Relaxed surfaces of TiNiAl (Imma)

Miller indices refer to the conventional cell with roughly a = 5.0 Å, b = 4.8 Å, c = 6.7 Å. A slab's termination, or an adsorbate's site, needn't be the most stable one. Unless it was free, the lattice is the bulk crystal's, which may come from another functional.

A (101) slab (6 Al, 6 Ni and 6 Ti atoms, net moment 6 μB), relaxed in r2SCAN with the first 6 atoms held:
18
Lattice="4.8617 0 0 -2.3911 4.2331 0 0 0 25.2755" pbc="T T F"
Ti -1.114 2.069 11.373
Al 1.333 3.478 11.892
Ti 1.309 0.655 12.41
Ni 3.822 0.607 13.903
Ni 0.196 2.723 13.903
Al 2.626 2.723 13.903
Al 1.217 0.708 7.679
Ti 1.304 3.495 7.671
Ti -1.172 2.103 8.46
Al 2.376 0.032 9.896
Ni 4.849 0.012 9.855
Ni 1.219 2.121 9.855
Ti 1.513 0.536 15.413
Al -0.85 1.915 15.86
Ti 1.538 3.359 16.552
Ni 2.665 1.244 17.665
Ni -0.928 3.418 17.665
Al 0.269 1.262 18.098

A (211) slab (20 Al, 20 Ni and 20 Ti atoms, net moment 19.9 μB), relaxed in r2SCAN:
60
Lattice="4.8617 0 0 0.4707 16.0715 0 0 0 25.2952" pbc="T T F"
Ni 1.45 1.875 7.843
Al 3.139 15.926 8.138
Al 1.3 4.147 8.257
Al 0.327 8.094 8.306
Al 4.015 11.999 8.301
Ti 1.616 13.546 8.426
Ti 3.799 5.675 8.473
Ni 0.247 0.002 8.583
Ni 2.818 8.144 8.63
Ti 3.771 2.585 8.675
Ti 1.651 10.609 8.847
Ni 1.45 6.238 9.443
Ni 4.152 14.21 9.454
Ti 1.317 1.844 10.206
Ti 3.975 9.844 10.264
Al 3.695 0.35 10.475
Ni 0.178 4.377 10.492
Al 2.573 4.358 10.529
Ni 2.846 12.387 10.516
Al 1.478 8.393 10.581
Al 0.37 12.353 10.558
Ti 1.758 14.912 10.746
Ti 3.937 6.921 10.836
Ni 3.832 2.535 11.529
Ni 1.636 10.575 11.636
Ti 4.153 14.251 12.341
Ti 1.477 6.204 12.363
Al 0.162 0.708 12.6
Ni 2.591 0.694 12.591
Al 3.92 4.725 12.648
Al 1.724 12.76 12.648
Al 2.816 8.742 12.695
Ni 0.387 8.755 12.704
Ti 1.501 3.245 12.932
Ti 4.158 11.27 12.954
Ni 1.812 14.945 13.659
Ni 4.008 6.914 13.767
Ti 3.903 2.528 14.46
Ti 1.691 10.609 14.549
Al 1.5 1.056 14.714
Al 3.078 13.168 14.737
Al 0.405 5.091 14.766
Ni 2.8 5.073 14.803
Al 4.144 9.099 14.82
Ni 0.602 13.134 14.779
Ti 4.336 15.677 15.031
Ti 1.661 7.605 15.089
Ni 4.158 11.311 15.841
Ni 1.528 3.211 15.852
Ti 1.798 14.912 16.448
Ti 4.069 6.864 16.62
Ni 0.16 1.306 16.665
Ni 2.731 9.448 16.712
Ti 4.041 3.774 16.822
Ti 1.833 11.975 16.87
Al 2.651 1.355 16.989
Al 1.678 5.303 17.038
Al 4.296 13.522 16.994
Al 0.31 9.595 17.157
Ni 1.528 7.575 17.453

A (110) slab (6 Al, 6 Ni and 6 Ti atoms, net moment 5.9 μB), relaxed in r2SCAN with the first 6 atoms held:
18
Lattice="4.8617 0 0 -0.1956 4.8578 0 0 0 24.3396" pbc="T T F"
Ni 1.04 3.671 10.855
Al 3.471 3.671 10.855
Ti 4.788 1.276 11.732
Al 2.373 0.056 12.608
Ni 2.275 2.485 12.608
Ti 4.624 3.694 13.484
Al 1.052 1.041 7.261
Ni 3.368 1.239 7.62
Ti 2.383 3.69 8.286
Ni 4.836 0.041 9.15
Al -0.039 2.485 9.069
Ti 2.346 1.225 9.942
Al 1.016 1.309 14.328
Ni 3.481 1.308 14.397
Ti 2.25 3.661 15.157
Ni 4.815 0.07 16.049
Al 4.69 2.585 16.29
Ti 2.364 0.999 16.655

A (011) slab (6 Al, 6 Ni and 6 Ti atoms, net moment 5.7 μB), relaxed in r2SCAN with the first 6 atoms held:
18
Lattice="4.8617 0 0 2.275 4.2966 0 0 0 25.0875" pbc="T T F"
Ni 1.235 0.744 11.313
Al 3.666 0.744 11.313
Al 2.373 2.892 11.313
Ti 4.819 2.902 12.815
Ni 2.471 1.487 13.295
Ti 0.122 0.073 13.774
Al 4.68 1.356 7.311
Al 3.388 3.501 7.311
Ni 5.783 3.482 7.625
Ti 2.273 1.368 8.828
Ni 0.038 0.023 9.355
Ti 4.773 2.874 9.768
Al 2.564 0.075 15.259
Al 1.266 2.231 15.259
Ni 3.695 2.225 15.305
Ti 0.161 0.097 16.716
Ni 4.993 3.006 17.267
Ti 2.664 1.604 17.592

A (103) slab (24 Al, 24 Ni and 24 Ti atoms, net moment 23.5 μB), relaxed in r2SCAN:
72
Lattice="8.5989 0 0 2.7937 9.3961 0 0 0 26.9956" pbc="T T F"
Al 6.156 2.017 7.333
Al 9.755 6.032 8.248
Al 8.473 1.341 8.251
Ti 2.16 3.204 8.346
Ti 3.295 7.945 8.366
Ni 4.314 1.291 8.558
Ni 4.989 3.615 8.561
Ni 5.795 6.024 8.642
Ni 6.465 8.22 8.637
Ti 9.146 8.824 8.641
Ti 7.739 4.051 8.668
Al 2.124 0.619 9.281
Al 3.507 5.37 9.279
Ti 6.47 1.915 10.182
Ti 7.855 6.608 10.19
Ni 0.015 0.005 10.359
Ni 0.707 2.339 10.369
Ni 1.399 4.703 10.365
Ni 2.097 7.04 10.362
Al 4.281 0.035 10.544
Al 5.652 4.679 10.547
Ti 3.525 2.783 10.627
Ti 5.01 7.455 10.583
Al 9.304 8.748 11.443
Al 7.899 4.036 11.452
Ti 2.137 0.643 12.231
Ti 3.523 5.344 12.229
Al 1.482 3.394 12.447
Al 2.892 8.092 12.421
Ni 5.109 1.044 12.518
Ni 5.804 3.38 12.52
Ni 6.506 5.745 12.49
Ni 7.201 8.074 12.488
Ti 7.957 1.47 12.728
Ti 9.355 6.166 12.713
Al 3.676 2.742 13.506
Al 5.078 7.439 13.489
Ti 7.998 4.014 14.282
Ti 9.397 8.71 14.267
Ni 1.553 2.107 14.507
Ni 2.248 4.435 14.505
Ni 2.951 6.8 14.476
Al 7.272 6.787 14.548
Ni 3.646 9.137 14.478
Al 5.862 2.089 14.574
Ti 3.824 0.141 14.764
Ti 5.231 4.836 14.766
Al 9.455 6.145 15.544
Al 8.049 1.433 15.552
Ti 3.745 2.725 16.413
Al 3.102 5.502 16.449
Ti 5.229 7.397 16.369
Al 1.68 0.75 16.452
Ni 5.946 0.779 16.637
Ni 6.657 3.14 16.633
Ni 7.356 5.478 16.631
Ni 8.047 7.841 16.627
Ti 9.499 3.573 16.806
Ti 10.883 8.265 16.814
Al 3.837 0.166 17.715
Al 5.247 4.81 17.717
Ti 9.615 6.129 18.328
Ti 8.208 1.357 18.354
Ni 2.29 1.96 18.358
Ni 2.959 4.156 18.354
Ni 3.765 6.566 18.435
Ni 4.44 8.89 18.437
Ti 5.459 2.235 18.63
Ti 6.594 6.976 18.649
Al 7.599 4.148 18.748
Al 8.881 8.84 18.745
Al 2.599 8.163 19.663

A (112) slab (20 Al, 20 Ni and 20 Ti atoms, net moment 22.3 μB), relaxed in r2SCAN:
60
Lattice="8.4666 0 0 -3.0164 8.0525 0 0 0 26.843" pbc="T T F"
Al -1.519 4.253 7.419
Ni -2.649 7.759 7.64
Al -0.726 1.944 8.381
Al 1.898 6.09 8.448
Ti 2.026 1.343 8.713
Ti 4.979 2.302 8.721
Ni 0.569 4.041 8.659
Ti 4.847 5.51 8.689
Ni 3.381 7.947 8.726
Ti -0.858 6.486 8.783
Al 2.735 3.916 9.627
Ni 1.12 8.002 9.634
Ni 6.905 3.887 9.817
Al 5.402 8.002 9.908
Ti 6.254 1.408 10.948
Al 3.438 1.892 11.021
Ti 0.635 2.428 10.965
Ni 4.784 3.889 10.981
Ti 0.542 5.316 10.964
Ti 3.364 6.348 10.998
Ni -0.939 7.917 11
Al 6.177 5.889 11.069
Al 1.195 7.83 12.123
Ni 2.653 3.862 12.159
Al 6.895 3.826 12.254
Ni 5.422 7.835 12.275
Ti 2.002 1.22 13.382
Al 7.66 1.747 13.423
Ti 4.835 2.253 13.44
Ni 0.551 3.77 13.421
Ti 4.734 5.286 13.403
Al 1.909 5.792 13.42
Ni 3.276 7.796 13.421
Ti -0.899 6.319 13.461
Al 2.674 3.713 14.589
Ni 1.131 7.757 14.568
Ni 6.916 3.677 14.684
Al 5.358 7.761 14.72
Ti 6.205 1.192 15.845
Al 3.392 1.651 15.774
Al 6.131 5.647 15.822
Ni -0.974 7.675 15.843
Ti 0.561 2.223 15.879
Ni 4.786 3.65 15.862
Ti 0.467 5.111 15.878
Ti 3.315 6.131 15.895
Al 1.151 7.59 16.935
Ni 2.664 3.652 17.026
Al 6.834 3.623 17.216
Ni 5.433 7.59 17.209
Ti 1.961 1.053 18.06
Ti 4.591 5.237 18.122
Ti -0.923 6.196 18.13
Ni 3.172 7.644 18.117
Ti 4.722 2.029 18.154
Ni 0.534 3.498 18.184
Al 7.671 1.449 18.395
Al 1.828 5.595 18.462
Ni 0.736 7.832 19.203
Al 2.622 3.286 19.424
